Relaxed structures: Cs2GeF2Cl4

Hydrostatic pressure was applied to Cs2GeF2Cl4. The atoms and the lattice relaxed at each pressure.

Cs2GeF2Cl4 (I4/mmm), relaxed in r2SCAN+D3(BJ) (our DFT code):
{"group": "I4/mmm", "cell": {"a": 6.939, "c": 10.25}, "sites": [["Cl", "8h", 0.235, 0.235, 0], ["Cs", "4d", 0, 0.5, 0.25], ["F", "4e", 0, 0, 0.176], ["Ge", "2a", 0, 0, 0]]}

Cs2GeF2Cl4 (I4/mmm), relaxed in optB88-vdW (SIESTA):
{"group": "I4/mmm", "cell": {"a": 6.855, "c": 10.221}, "sites": [["Cl", "8h", 0.2436, 0.2436, 0], ["Cs", "4d", 0, 0.5, 0.25], ["F", "4e", 0, 0, 0.1837], ["Ge", "2a", 0, 0, 0]]}

Cs2GeF2Cl4 (I4/mmm), at 1 GPa, relaxed in r2SCAN (our DFT code):
{"group": "I4/mmm", "cell": {"a": 6.842, "c": 10.189}, "sites": [["Cl", "8h", 0.2378, 0.2378, 0], ["Cs", "4d", 0, 0.5, 0.25], ["F", "4e", 0, 0, 0.1773], ["Ge", "2a", 0, 0, 0]]}

Cs2GeF2Cl4 (I4/mmm), at 1 GPa, relaxed in PBEsol (our DFT code):
{"group": "I4/mmm", "cell": {"a": 6.785, "c": 10.031}, "sites": [["Cl", "8h", 0.2395, 0.2395, 0], ["Cs", "4d", 0, 0.5, 0.25], ["F", "4e", 0, 0, 0.1815], ["Ge", "2a", 0, 0, 0]]}

Cs2GeF2Cl4 (I4/mmm), at 1 GPa, relaxed in r2SCAN+D3(BJ) (our DFT code):
{"group": "I4/mmm", "cell": {"a": 6.764, "c": 10.141}, "sites": [["Cl", "8h", 0.2401, 0.2401, 0], ["Cs", "4d", 0, 0.5, 0.25], ["F", "4e", 0, 0, 0.1784], ["Ge", "2a", 0, 0, 0]]}

Cs2GeF2Cl4 (I4/mmm), at 1 GPa, relaxed in optB88-vdW (SIESTA):
{"group": "I4/mmm", "cell": {"a": 6.733, "c": 10.099}, "sites": [["Cl", "8h", 0.247, 0.247, 0], ["Cs", "4d", 0, 0.5, 0.25], ["F", "4e", 0, 0, 0.1862], ["Ge", "2a", 0, 0, 0]]}

Cs2GeF2Cl4 (I4/mmm), at 2 GPa, relaxed in r2SCAN (our DFT code):
{"group": "I4/mmm", "cell": {"a": 6.709, "c": 10.088}, "sites": [["Cl", "8h", 0.2416, 0.2416, 0], ["Cs", "4d", 0, 0.5, 0.25], ["F", "4e", 0, 0, 0.1795], ["Ge", "2a", 0, 0, 0]]}

Cs2GeF2Cl4 (I4/mmm), at 2 GPa, relaxed in PBEsol (our DFT code):
{"group": "I4/mmm", "cell": {"a": 6.647, "c": 9.932}, "sites": [["Cl", "8h", 0.2435, 0.2435, 0], ["Cs", "4d", 0, 0.5, 0.25], ["F", "4e", 0, 0, 0.1837], ["Ge", "2a", 0, 0, 0]]}

Cs2GeF2Cl4 (I4/mmm), at 2 GPa, relaxed in r2SCAN+D3(BJ) (our DFT code):
{"group": "I4/mmm", "cell": {"a": 6.65, "c": 10.034}, "sites": [["Cl", "8h", 0.2433, 0.2433, 0], ["Cs", "4d", 0, 0.5, 0.25], ["F", "4e", 0, 0, 0.1806], ["Ge", "2a", 0, 0, 0]]}

Cs2GeF2Cl4 (I4/mmm), at 2 GPa, relaxed in optB88-vdW (SIESTA):
{"group": "I4/mmm", "cell": {"a": 6.644, "c": 9.988}, "sites": [["Cl", "8h", 0.2494, 0.2494, 0], ["Cs", "4d", 0, 0.5, 0.25], ["F", "4e", 0, 0, 0.1886], ["Ge", "2a", 0, 0, 0]]}

Cs2GeF2Cl4 (I4/mmm), at 3 GPa, relaxed in r2SCAN (our DFT code):
{"group": "I4/mmm", "cell": {"a": 6.613, "c": 9.992}, "sites": [["Cl", "8h", 0.2443, 0.2443, 0], ["Cs", "4d", 0, 0.5, 0.25], ["F", "4e", 0, 0, 0.1815], ["Ge", "2a", 0, 0, 0]]}

Cs2GeF2Cl4 (I4/mmm), at 3 GPa, relaxed in PBEsol (our DFT code):
{"group": "I4/mmm", "cell": {"a": 6.55, "c": 9.835}, "sites": [["Cl", "8h", 0.2464, 0.2464, 0], ["Cs", "4d", 0, 0.5, 0.25], ["F", "4e", 0, 0, 0.1858], ["Ge", "2a", 0, 0, 0]]}

Cs2GeF2Cl4 (I4/mmm), at 3 GPa, relaxed in r2SCAN+D3(BJ) (our DFT code):
{"group": "I4/mmm", "cell": {"a": 6.565, "c": 9.936}, "sites": [["Cl", "8h", 0.2457, 0.2457, 0], ["Cs", "4d", 0, 0.5, 0.25], ["F", "4e", 0, 0, 0.1827], ["Ge", "2a", 0, 0, 0]]}

Cs2GeF2Cl4 (I4/mmm), at 3 GPa, relaxed in optB88-vdW (SIESTA):
{"group": "I4/mmm", "cell": {"a": 6.574, "c": 9.886}, "sites": [["Cl", "8h", 0.2488, 0.2488, 0.5], ["Cs", "4d", 0, 0.5, 0.25], ["F", "4e", 0, 0, 0.1907], ["Ge", "2a", 0, 0, 0]]}

Cs2GeF2Cl4 (I4/mmm), at 4 GPa, relaxed in r2SCAN (our DFT code):
{"group": "I4/mmm", "cell": {"a": 6.538, "c": 9.901}, "sites": [["Cl", "8h", 0.2464, 0.2464, 0], ["Cs", "4d", 0, 0.5, 0.25], ["F", "4e", 0, 0, 0.1834], ["Ge", "2a", 0, 0, 0]]}

Cs2GeF2Cl4 (I4/mmm), at 4 GPa, relaxed in PBEsol (our DFT code):
{"group": "I4/mmm", "cell": {"a": 6.475, "c": 9.745}, "sites": [["Cl", "8h", 0.2485, 0.2485, 0], ["Cs", "4d", 0, 0.5, 0.25], ["F", "4e", 0, 0, 0.1877], ["Ge", "2a", 0, 0, 0]]}

Cs2GeF2Cl4 (I4/mmm), at 4 GPa, relaxed in r2SCAN+D3(BJ) (our DFT code):
{"group": "I4/mmm", "cell": {"a": 6.496, "c": 9.846}, "sites": [["Cl", "8h", 0.2476, 0.2476, 0], ["Cs", "4d", 0, 0.5, 0.25], ["F", "4e", 0, 0, 0.1846], ["Ge", "2a", 0, 0, 0]]}

Cs2GeF2Cl4 (I4/mmm), at 4 GPa, relaxed in optB88-vdW (SIESTA):
{"group": "I4/mmm", "cell": {"a": 6.517, "c": 9.792}, "sites": [["Cl", "8h", 0.2473, 0.2473, 0.5], ["Cs", "4d", 0, 0.5, 0.25], ["F", "4e", 0, 0, 0.1927], ["Ge", "2a", 0, 0, 0]]}
